Relaxed point defects in Na2Mo2O7 (P-1)

Each is one defect in a periodic cell, named by the atoms that it adds and removes. Nearby atoms may have rearranged, and its site needn't be the most stable one. Unless it was free, the lattice is the bulk crystal's, which may come from another functional.

One O vacancy (Mo16Na16O55), relaxed in r2SCAN:
87
Lattice="6.5727 3.2617 -7.002 8.9147 -6.6694 -0.0155 -17.7546 2.8169 -6.8845" pbc="T T T"
Mo -9.033 4.201 -13.495
O -3.711 0.541 -13.07
O -8.039 2.715 -12.055
Mo -6.267 3.135 -12.077
O -9.078 5.285 -12.138
Na -1.574 0.489 -12.041
O -12.248 4.629 -11.509
O -6.239 4.703 -11.409
Na -4.622 -0.246 -10.889
O -5.619 2.042 -10.857
Na 1.381 -0.108 -10.768
Na -9.356 2.959 -10.232
O 3.781 0.566 -10.012
O -2.45 0.308 -9.862
O -8.315 0.487 -9.91
Na -3.355 2.692 -9.776
O 4.364 -2.074 -9.328
O -1.852 -2.337 -9.047
O 6.232 -0.094 -8.891
Mo 4.469 -0.459 -8.766
O -5.87 -0.349 -8.847
O 0.042 -0.293 -8.837
Na -0.22 2.191 -8.752
Mo -7.635 -0.62 -8.72
O 1.057 -2.825 -8.576
O 7.201 -2.706 -8.604
Mo -1.711 -0.666 -8.606
Na -6.267 2.193 -8.623
O -4.962 -2.922 -8.511
Na -12.259 2.121 -8.508
O 1.974 2.164 -8.017
O 2.69 -0.638 -7.761
O 8.785 -0.502 -7.78
O -4.191 2.04 -7.754
O -9.488 -0.622 -7.723
O -3.404 -0.802 -7.509
Mo 1.117 -1.653 -7.292
Mo 7.204 -1.527 -7.337
Mo -5.041 -1.806 -7.183
O 4.416 1.12 -7.211
O -13.807 0.791 -7.06
O -7.538 0.823 -7.098
O -1.712 0.949 -7.126
O 11.476 -1.355 -6.881
O -6.843 -1.622 -6.775
O 5.398 -1.351 -6.782
O -0.659 -1.472 -6.658
Mo 2.618 1.295 -6.671
Mo -3.501 1.116 -6.463
O 1.046 0.273 -6.239
O 7.124 0.369 -6.22
Mo -9.298 0.685 -6.23
O -11.207 -0.015 -6.134
O 1.787 -2.531 -5.968
O 7.815 -2.391 -5.978
O -5.033 0.099 -5.98
O -4.438 -2.739 -5.865
O -9.746 2.307 -5.923
O 2.628 2.453 -5.379
Na -2.25 -2.682 -5.288
Na 3.95 -2.644 -5.297
Na 9.972 -2.521 -5.324
Mo -6.943 0.186 -5.186
Mo 5.369 0.205 -5.195
O -3.445 2.268 -5.161
O 3.605 -0.136 -5.089
Mo -0.67 0.116 -5.141
O -2.416 -0.269 -4.946
O -8.798 -0.355 -4.704
O -0.53 1.748 -4.647
O -6.783 1.698 -4.431
O -6.372 -1.118 -4.02
O 0.072 -0.873 -3.888
O 6.057 -0.823 -3.942
Na 7.066 -3.224 -3.843
Na 1.035 -3.084 -3.764
Na -3.92 -0.289 -3.176
Na 2.322 -0.123 -3.061
O 3.277 -2.469 -3.014
O 3.879 -5.12 -2.433
O 9.875 -5.034 -2.402
O 5.721 -3.138 -1.888
O 6.746 -5.687 -1.808
Mo 3.956 -3.54 -1.797
Na -0.647 -0.769 -1.603
O 1.525 -0.952 -0.925
Mo 6.663 -4.64 -0.424
